Relaxed structures: P63mc KSnAs(10-10) on F-43m InP(100)

2 cells of KSnAs(10-10) on 6 of InP(100), with [1-210] along [01-1]; the film is strained by +1.0% and −1.6% in the plane and +0.4% along its normal. The learned potential PET-MAD placed the film on the substrate, for up to three pairs of terminations. DFT then relaxed up to 6 Å on each side of the interface, with the rest of the substrate held and the rest of the film rigid, and the same atoms of each slab alone.

The interface (28 As, 48 In, 28 K, 48 P and 28 Sn atoms), relaxed in r2SCAN+rVV10:
180
Lattice="0 8.3241 0 -12.4861 -4.162 0 0 0 60.48" pbc="T T F"
In -8.325 0.005 6.841
In -0.001 0.005 6.841
In -4.163 4.167 6.841
P -8.323 -2.378 7.047
P -4.161 1.784 7.047
P -8.323 2.387 7.049
P 0.001 2.387 7.049
P 0.001 5.946 7.047
P -4.161 6.549 7.049
In -10.404 -2.082 8.601
In -6.247 -2.082 8.602
In -10.409 2.08 8.602
In -6.242 2.08 8.601
In -2.084 2.08 8.602
In -2.08 6.242 8.601
P -10.398 -0.002 10.09
P -6.25 -0.001 10.09
P -2.074 -0.002 10.09
P -10.412 4.161 10.09
P -6.236 4.16 10.09
P -2.088 4.161 10.09
In -8.324 0 11.553
In -4.162 0 11.553
In 0 0 11.553
In -8.324 4.162 11.553
In -4.162 4.162 11.553
In 0 4.162 11.553
P -8.324 -2.081 13.025
P -8.324 2.081 13.025
P -4.162 2.081 13.025
P 0 2.081 13.025
P -4.162 6.243 13.025
P 0 6.243 13.025
In -10.405 -2.081 14.496
In -6.243 -2.081 14.496
In -10.405 2.081 14.496
In -6.243 2.081 14.496
In -2.081 2.081 14.496
In -2.081 6.243 14.496
P -10.405 0 15.968
P -6.243 0 15.968
P -2.081 0 15.968
P -10.405 4.162 15.968
P -6.243 4.162 15.968
P -2.081 4.162 15.968
In -8.324 0 17.439
In -4.162 0 17.439
In 0 0 17.439
In -8.324 4.162 17.439
In -4.162 4.162 17.439
In 0 4.162 17.439
P -8.324 -2.081 18.911
P -8.324 2.081 18.911
P -4.162 2.081 18.911
P 0 2.081 18.911
P -4.162 6.243 18.911
P 0 6.243 18.911
In -10.405 -2.081 20.382
In -6.243 -2.081 20.382
In -10.405 2.081 20.382
In -6.243 2.081 20.382
In -2.081 2.081 20.382
In -2.081 6.243 20.382
P -10.405 0 21.854
P -6.243 0 21.854
P -2.081 0 21.854
P -10.405 4.162 21.854
P -6.243 4.162 21.854
P -2.081 4.162 21.854
In -8.324 0 23.325
In -4.162 0 23.325
In 0 0 23.325
In -8.324 4.162 23.325
In -4.162 4.162 23.325
In 0 4.162 23.325
P -12.438 -2.07 24.82
P -8.223 -2.092 24.78
P -12.439 2.07 24.821
P -8.223 2.092 24.78
P -4.296 2.069 24.785
P -4.294 6.255 24.786
In -2.181 1.977 26.119
In -2.18 6.346 26.121
In -10.24 -2.185 26.272
In -10.241 2.182 26.271
In -6.282 2.108 26.494
In -6.282 6.216 26.494
In -0.031 4.159 27.244
P -2.473 4.16 27.513
P -10.165 -0.001 27.748
P -1.866 0 27.657
P -10.562 4.16 27.845
P -6.542 0 27.966
P -6.043 4.162 28.044
In -4.167 -0.001 28.656
In -8.343 4.158 29.108
Sn -1.821 4.16 30.068
K -11.161 -1.974 30.252
Sn -1.387 -0.006 30.338
K -11.159 1.963 30.254
As -3.294 1.935 30.651
As -3.299 6.381 30.65
K -5.971 -0.005 31.487
K -5.612 4.156 31.556
As -9.213 4.155 31.657
As -9.299 -0.008 31.804
Sn -8.167 -2.033 33.099
Sn -8.167 2.017 33.099
Sn -2.123 2.031 33.179
Sn -2.124 6.287 33.177
K -11.664 4.153 33.936
K -11.741 -0.01 34.035
As -3.457 4.16 34.217
As -3.503 -0.002 34.269
As -9.634 -2.091 35.41
As -9.634 2.071 35.41
K -5.628 2.082 35.409
K -5.628 6.244 35.409
Sn -8.334 0.002 36.601
Sn -2.092 0 36.612
Sn -8.334 4.164 36.601
Sn -2.092 4.162 36.612
K -11.869 -2.079 37.803
K -11.869 2.083 37.803
As -3.392 2.07 37.802
As -3.392 6.232 37.802
As -9.634 -0.01 38.993
K -5.628 0.001 38.992
As -9.634 4.152 38.993
K -5.628 4.163 38.992
Sn -8.334 -2.079 40.183
Sn -8.334 2.083 40.183
Sn -2.092 2.081 40.194
Sn -2.092 6.243 40.194
K -11.869 0.002 41.385
As -3.392 -0.011 41.384
K -11.869 4.164 41.385
As -3.392 4.151 41.384
As -9.634 -2.091 42.575
As -9.634 2.071 42.575
K -5.628 2.082 42.574
K -5.628 6.244 42.574
Sn -8.334 0.002 43.765
Sn -2.092 0 43.776
Sn -8.334 4.164 43.765
Sn -2.092 4.162 43.776
K -11.869 -2.079 44.967
K -11.869 2.083 44.967
As -3.392 2.07 44.966
As -3.392 6.232 44.966
As -9.634 -0.01 46.157
K -5.628 0.001 46.156
As -9.634 4.152 46.157
K -5.628 4.163 46.156
Sn -8.334 -2.079 47.347
Sn -8.334 2.083 47.347
Sn -2.092 2.081 47.358
Sn -2.092 6.243 47.358
K -11.869 0.002 48.549
As -3.392 -0.011 48.548
K -11.869 4.164 48.549
As -3.392 4.151 48.548
As -9.627 -2.074 49.737
As -9.627 2.088 49.737
K -5.498 2.073 49.9
K -5.498 6.235 49.9
Sn -8.291 0.007 50.923
Sn -2.068 -0.013 50.921
Sn -2.068 4.149 50.921
Sn -8.291 4.169 50.923
As -3.122 2.068 52.222
As -3.122 6.23 52.222
K -12.133 -2.108 52.473
K -12.133 2.054 52.473
As -9.678 -0.036 53.306
As -9.678 4.126 53.306
K -5.071 -0.013 53.593
K -5.071 4.15 53.593
Sn -8.046 -2.118 53.669
Sn -8.046 2.044 53.669

The strained slab of P63mc KSnAs(10-10) alone (28 As, 28 K and 28 Sn atoms), relaxed in r2SCAN+rVV10:
84
Lattice="0 8.3241 0 -12.4861 -4.162 0 0 0 38.4" pbc="T T F"
K -11.23 -2.107 7.51
Sn -1.766 -0.011 7.485
Sn -1.764 4.125 7.49
K -11.295 2.055 7.604
As -3.421 2.057 7.885
As -3.395 6.219 7.888
K -5.803 -0.034 8.784
K -5.811 4.142 8.77
As -9.297 -0.026 8.933
As -9.3 4.137 8.934
Sn -8.299 -2.107 10.272
Sn -8.299 2.055 10.27
Sn -2.039 2.063 10.287
Sn -2.033 6.223 10.302
K -11.71 -0.023 11.25
K -11.713 4.151 11.252
As -3.409 -0.014 11.449
As -3.412 4.151 11.45
As -9.639 -2.096 12.646
As -9.639 2.066 12.646
K -5.633 2.077 12.645
K -5.633 6.239 12.645
Sn -8.34 -0.003 13.836
Sn -2.098 -0.005 13.847
Sn -8.34 4.159 13.836
Sn -2.098 4.157 13.847
K -11.875 -2.084 15.038
K -11.875 2.078 15.038
As -3.397 2.065 15.037
As -3.397 6.227 15.037
As -9.639 -0.015 16.228
K -5.633 -0.004 16.227
As -9.639 4.147 16.228
K -5.633 4.158 16.227
Sn -8.34 -2.084 17.418
Sn -8.34 2.078 17.418
Sn -2.098 2.076 17.429
Sn -2.098 6.238 17.429
K -11.875 -0.003 18.62
As -3.397 -0.016 18.619
As -3.397 4.146 18.619
K -11.875 4.159 18.62
As -9.639 -2.096 19.81
As -9.639 2.066 19.81
K -5.633 2.077 19.809
K -5.633 6.239 19.809
Sn -8.34 -0.003 21
Sn -2.098 -0.005 21.011
Sn -8.34 4.159 21
Sn -2.098 4.157 21.011
K -11.875 -2.084 22.202
K -11.875 2.078 22.202
As -3.397 2.065 22.202
As -3.397 6.227 22.202
As -9.639 -0.015 23.392
K -5.633 -0.004 23.391
As -9.639 4.147 23.392
K -5.633 4.158 23.391
Sn -8.34 -2.084 24.582
Sn -8.34 2.078 24.582
Sn -2.098 2.076 24.593
Sn -2.098 6.238 24.593
K -11.875 -0.003 25.784
As -3.397 -0.016 25.784
As -3.397 4.146 25.784
K -11.875 4.159 25.784
As -9.632 -2.079 26.972
As -9.632 2.083 26.972
K -5.504 2.067 27.135
K -5.504 6.229 27.135
Sn -8.296 0.002 28.159
Sn -2.074 -0.018 28.156
Sn -2.074 4.144 28.156
Sn -8.296 4.164 28.159
As -3.127 2.063 29.457
As -3.127 6.225 29.457
K -12.139 -2.113 29.708
K -12.139 2.049 29.708
As -9.683 -0.041 30.541
As -9.683 4.121 30.541
K -5.077 -0.017 30.828
K -5.077 4.145 30.828
Sn -8.052 -2.123 30.904
Sn -8.052 2.039 30.904

The interface (28 As, 48 In, 28 K, 48 P and 28 Sn atoms), relaxed in r2SCAN+rVV10:
180
Lattice="0 8.3241 0 -12.4861 -4.162 0 0 0 64" pbc="T T F"
P -8.32 -2.136 7.611
P -12.482 2.026 7.611
P -4.158 2.026 7.611
In -9.93 -2.075 9.434
In -6.722 -2.071 9.444
In -10.884 2.091 9.444
In -5.768 2.087 9.434
In -2.56 2.091 9.444
In -1.606 6.25 9.434
P -10.405 0.005 10.842
P -6.248 0.008 10.845
P -2.081 0.005 10.842
P -10.41 4.17 10.845
P -6.243 4.167 10.842
P -2.086 4.17 10.845
In -8.328 0.025 12.341
In -4.164 -0.025 12.336
In -0.003 0.025 12.341
In -8.326 4.137 12.336
In -0.002 4.137 12.336
In -4.165 4.187 12.341
P -8.324 -2.081 13.805
P -8.324 2.081 13.805
P -4.162 2.081 13.805
P 0 2.081 13.805
P -4.162 6.243 13.805
P 0 6.243 13.805
In -10.405 -2.081 15.276
In -6.243 -2.081 15.276
In -10.405 2.081 15.276
In -6.243 2.081 15.276
In -2.081 2.081 15.276
In -2.081 6.243 15.276
P -10.405 0 16.748
P -6.243 0 16.748
P -2.081 0 16.748
P -10.405 4.162 16.748
P -6.243 4.162 16.748
P -2.081 4.162 16.748
In -8.324 0 18.219
In -4.162 0 18.219
In 0 0 18.219
In -8.324 4.162 18.219
In -4.162 4.162 18.219
In 0 4.162 18.219
P -8.324 -2.081 19.691
P -8.324 2.081 19.691
P -4.162 2.081 19.691
P 0 2.081 19.691
P -4.162 6.243 19.691
P 0 6.243 19.691
In -10.405 -2.081 21.162
In -6.243 -2.081 21.162
In -10.405 2.081 21.162
In -6.243 2.081 21.162
In -2.081 2.081 21.162
In -2.081 6.243 21.162
P -10.405 0 22.634
P -6.243 0 22.634
P -2.081 0 22.634
P -10.405 4.162 22.634
P -6.243 4.162 22.634
P -2.081 4.162 22.634
In -8.324 0 24.105
In -4.162 0 24.105
In 0 0 24.105
In -8.324 4.162 24.105
In -4.162 4.162 24.105
In 0 4.162 24.105
P -8.324 -2.081 25.577
P -8.324 2.081 25.577
P -4.162 2.081 25.577
P 0 2.081 25.577
P -4.162 6.243 25.577
P 0 6.243 25.577
In -10.396 -2.146 26.995
In -10.41 2.025 26.988
In -6.232 2.156 27.088
In -2.088 2.178 27.081
In -6.247 6.217 27.089
In -2.078 6.226 27.075
P -10.454 -0.063 28.433
P -6.106 0.026 28.524
P -2.221 0.038 28.482
P -10.367 4.088 28.457
P -6.294 4.18 28.676
P -2 4.206 28.659
In -8.305 0.385 29.579
In -0.048 0.445 29.568
In -4.136 4.808 29.997
In -4.13 -0.735 30.078
In -12.343 0.165 30.159
In -8.456 4.27 30.156
P -8.305 2.003 31.443
P -0.052 2.084 31.375
Sn -10.677 1.677 32.202
Sn -10.189 -2.487 32.255
P -4.237 6.141 32.28
K -6.796 -0.242 33.291
K -6.56 3.892 33.292
As -11.108 3.808 33.754
K -1.325 5.909 33.831
As -10.794 -0.398 33.856
K -0.976 1.806 34.375
As -4.471 1.78 34.497
As -4.651 5.992 34.689
Sn -3.302 -0.235 35.818
Sn -3.332 3.823 35.801
Sn -9.424 3.771 35.876
Sn -9.324 -0.28 36.076
As -10.751 -2.417 36.994
As -10.807 1.759 37.039
K -6.628 1.776 36.96
K -6.775 5.894 37.093
As -4.558 -0.325 38.226
As -4.558 3.837 38.226
K -0.552 3.849 38.225
K -0.552 8.011 38.225
Sn -9.503 -2.396 39.427
Sn -9.503 1.766 39.427
Sn -3.258 1.768 39.416
Sn -3.258 5.93 39.416
As -10.802 -0.326 40.617
K -6.794 -0.313 40.618
As -10.802 3.836 40.617
K -6.794 3.849 40.618
As -4.558 1.756 41.808
K -0.552 1.768 41.807
As -4.558 5.918 41.808
K -0.552 5.93 41.807
Sn -9.503 -0.315 43.009
Sn -3.258 -0.313 42.998
Sn -9.503 3.847 43.009
Sn -3.258 3.849 42.998
As -10.802 -2.407 44.2
As -10.802 1.755 44.2
K -6.794 1.768 44.2
K -6.794 5.93 44.2
As -4.558 -0.325 45.39
As -4.558 3.837 45.39
K -0.552 3.849 45.389
K -0.552 8.011 45.389
Sn -9.503 -2.396 46.591
Sn -9.503 1.766 46.591
Sn -3.258 1.768 46.58
Sn -3.258 5.93 46.58
As -10.802 -0.326 47.782
K -6.794 -0.313 47.782
As -10.802 3.836 47.782
K -6.794 3.849 47.782
As -4.558 1.756 48.972
K -0.552 1.768 48.971
As -4.558 5.918 48.972
K -0.552 5.93 48.971
Sn -9.503 -0.315 50.173
Sn -3.258 -0.313 50.162
Sn -9.503 3.847 50.173
Sn -3.258 3.849 50.162
As -10.802 -2.407 51.364
As -10.802 1.755 51.364
K -6.794 1.768 51.364
K -6.794 5.93 51.364
As -4.551 -0.308 52.552
As -4.551 3.854 52.552
K -0.422 3.839 52.715
K -0.422 8.001 52.715
Sn -9.478 -2.408 53.736
Sn -9.478 1.754 53.736
Sn -3.215 1.773 53.739
Sn -3.215 5.936 53.739
As -10.532 -0.327 55.037
As -10.532 3.835 55.037
K -7.057 -0.342 55.288
K -7.057 3.82 55.288
As -4.602 1.73 56.121
As -4.602 5.892 56.121
K -12.482 -2.408 56.409
K -12.482 1.754 56.409
Sn -2.97 -0.351 56.484
Sn -2.97 3.811 56.484
